Relaxed structures from a DFT study of gaseous IrO2H2; name: dihydridodioxoiridium

They can include metastable forms and fragments. An ion may have rearranged or come apart. Learned potentials proposed many of the starting structures.

The neutral form of Ir(O)2H2 (2 H, 1 Ir and 2 O atoms, doublet), relaxed in ωB97X-D3(BJ):
5
pbc="F F F"
Ir -0.098 0.013 0.145
O -1.711 -0.515 -0.042
O 0.723 0.641 1.505
H 0.255 0.915 -1.085
H 0.831 -1.054 -0.523

The cation of Ir(O)2H2 (2 H, 1 Ir and 2 O atoms, charge +1, singlet), relaxed in ωB97X-D3(BJ):
5
pbc="F F F"
Ir -0.158 0.014 0.225
O -1.662 -0.545 -0.184
O 0.77 0.624 1.452
H 0.241 0.905 -1.006
H 0.809 -0.997 -0.488

The anion of Ir(O)2H2 (2 H, 1 Ir and 2 O atoms, charge -1, triplet), relaxed in ωB97X-D3(BJ):
5
pbc="F F F"
Ir -0.124 0.032 0.169
O -1.741 -0.696 -0.077
O 0.751 0.947 1.435
H 0.594 0.908 -0.932
H 0.52 -1.191 -0.595
